Relaxed structures: Ta(110) on S-ended Ti2SC(0001) (211 MAX structure)

The metal film is strained to fit the substrate, and the learned potential PET-MAD placed it. DFT then relaxed the substrate's upper half and the film's two nearest planes, with the rest of the film rigid.

The substrate's slab alone (10 C, 10 S and 20 Ti atoms), relaxed in r2SCAN+rVV10:
40
Lattice="4.7932 -2.7673 0 1.5977 8.302 0 0 0 29.7535" pbc="T T F"
Ti 3.195 -1.845 5.5
Ti 1.597 0.923 5.5
Ti 4.793 0.923 5.5
Ti 3.195 3.69 5.5
Ti 1.597 6.457 5.5
C 0 0 6.503
C 3.195 0 6.503
C 1.598 2.768 6.503
C 4.793 2.768 6.503
C 3.195 5.535 6.503
Ti 1.598 -0.922 7.686
Ti 4.793 -0.922 7.686
Ti 3.196 1.845 7.686
Ti 1.598 4.612 7.686
Ti 4.793 4.612 7.686
S 3.195 -1.845 9.363
S 1.598 0.922 9.363
S 4.793 0.922 9.363
S 3.196 3.69 9.363
S 1.598 6.457 9.363
Ti 1.598 -0.922 11.053
Ti 4.793 -0.923 11.053
Ti 3.195 1.845 11.053
Ti 1.598 4.612 11.053
Ti 4.793 4.612 11.053
C 0 0 12.146
C 3.195 0 12.146
C 1.597 2.767 12.146
C 4.793 2.767 12.146
C 3.195 5.534 12.146
Ti 3.194 -1.845 13.4
Ti 1.597 0.922 13.4
Ti 4.792 0.922 13.4
Ti 3.195 3.69 13.4
Ti 1.597 6.457 13.4
S 1.597 -0.922 14.904
S 4.793 -0.923 14.904
S 3.195 1.845 14.904
S 1.597 4.612 14.904
S 4.793 4.612 14.904

The strained film alone (24 Ta atoms), relaxed in r2SCAN+rVV10:
24
Lattice="4.7932 -2.7673 0 1.5977 8.302 0 0 0 29.7535" pbc="T T F"
Ta 3.232 -0.011 17.156
Ta 0.836 1.373 17.156
Ta 3.765 2.756 17.156
Ta 1.368 4.14 17.156
Ta 4.297 5.524 17.156
Ta 1.901 6.907 17.156
Ta 4.163 -2.089 19.461
Ta 1.766 -0.706 19.461
Ta 4.695 0.678 19.461
Ta 2.299 2.062 19.461
Ta 5.228 3.445 19.461
Ta 2.831 4.829 19.461
Ta 3.231 -0.018 21.802
Ta 0.835 1.365 21.802
Ta 3.764 2.749 21.802
Ta 1.367 4.133 21.802
Ta 4.297 5.516 21.802
Ta 1.9 6.9 21.802
Ta 4.163 -2.094 24.133
Ta 1.767 -0.71 24.133
Ta 4.696 0.673 24.133
Ta 2.299 2.057 24.133
Ta 5.228 3.441 24.133
Ta 2.832 4.824 24.133
